Relaxed structures: In0.5Al0.0625Ga0.4375As/Al0.0625Ga0.9375As0.625Sb0.375 on InP(001)

Each layer is strained to the substrate's lattice, and an alloy is one quasirandom cell.

A superlattice of the two layers (Al3As37Ga31In14Sb11), relaxed in r2SCAN:
96
Lattice="8.3226 0 0 0 8.3226 0 0 0 34.8541" pbc="T T T"
Ga 4.171 4.116 0.712
In 4.171 0.058 0.765
In -0.001 4.172 0.839
In 0.004 8.31 0.845
As 6.105 4.142 2.201
As 2.222 4.229 2.231
As 6.226 0.016 2.343
As 2.111 8.233 2.37
Ga 2.147 6.191 3.735
In 2.124 2.113 3.788
In 6.195 2.125 3.834
In 6.187 6.197 3.793
As 0.121 6.126 5.137
As 0.011 2.188 5.298
As 4.045 6.234 5.293
As 4.145 2.075 5.425
Ga 0.045 4.204 6.656
Ga 4.127 4.191 6.685
In 0.037 8.274 6.658
Ga 4.118 8.282 6.695
As 6.25 4.272 7.959
As 2.082 4.167 8.066
As 6.138 8.214 8.068
As 2.179 0 8.173
Ga 2.117 2.12 9.461
In 6.206 2.118 9.464
Ga 2.113 6.209 9.451
Al 6.208 6.206 9.451
As 0.004 6.238 10.713
As 0.116 2.079 10.837
As 4.151 6.129 10.837
As 4.042 2.192 10.965
In 0.053 4.203 12.333
In 0.064 8.276 12.33
In 4.101 8.277 12.341
Ga 4.099 4.21 12.365
As 6.148 4.174 13.692
As 6.249 8.316 13.78
As 2.163 4.28 13.895
As 2.078 8.198 13.984
In 6.212 2.109 15.26
In 6.244 6.217 15.293
In 2.098 2.1 15.363
Ga 2.091 6.215 15.423
As 8.27 2.1 16.847
As 0.047 6.218 16.832
As 4.124 6.237 16.818
As 4.203 2.083 16.892
Al 8.219 0.011 18.151
Ga 8.237 4.147 18.208
Ga 4.237 4.18 18.186
Ga 4.233 8.302 18.183
Sb 2.075 0.022 19.636
As 6.224 4.163 19.624
As 6.231 8.319 19.607
Sb 2.09 4.142 19.659
Ga 6.175 2.077 21.018
Ga 6.238 6.244 20.974
Ga 2.076 6.25 21.138
Ga 2.186 2.075 21.215
As 4.219 2.078 22.556
Sb 8.299 2.079 22.588
Sb 4.195 6.243 22.592
Sb 8.283 6.242 22.605
Ga 4.186 0.109 24.03
Ga 4.184 4.051 24.027
Ga 8.308 0.007 24.146
Ga 8.309 4.153 24.144
As 2.118 0.032 25.432
As 6.211 0.031 25.438
As 2.118 4.129 25.433
As 6.21 4.129 25.437
Ga 6.148 6.242 26.719
Ga 2.088 2.08 26.842
Ga 6.232 2.08 26.806
Ga 2.189 6.242 26.759
As 4.189 2.08 28.167
As 8.288 2.074 28.171
As 4.198 6.246 28.174
Sb 8.299 6.248 28.201
Ga 4.237 0.012 29.522
Ga 4.239 4.154 29.512
Ga 8.217 4.042 29.619
Al 8.205 0.134 29.659
Sb 2.124 0.052 31.048
As 6.17 0.053 31.039
Sb 2.105 4.121 31.013
As 6.191 4.121 31.003
Ga 6.208 6.233 32.316
Ga 6.112 2.105 32.482
Ga 2.084 6.234 32.494
Ga 2.238 2.104 32.637
Sb 8.309 2.08 33.936
Sb 8.262 6.243 33.906
Sb 4.195 6.174 33.973
As 4.202 2.166 34.069
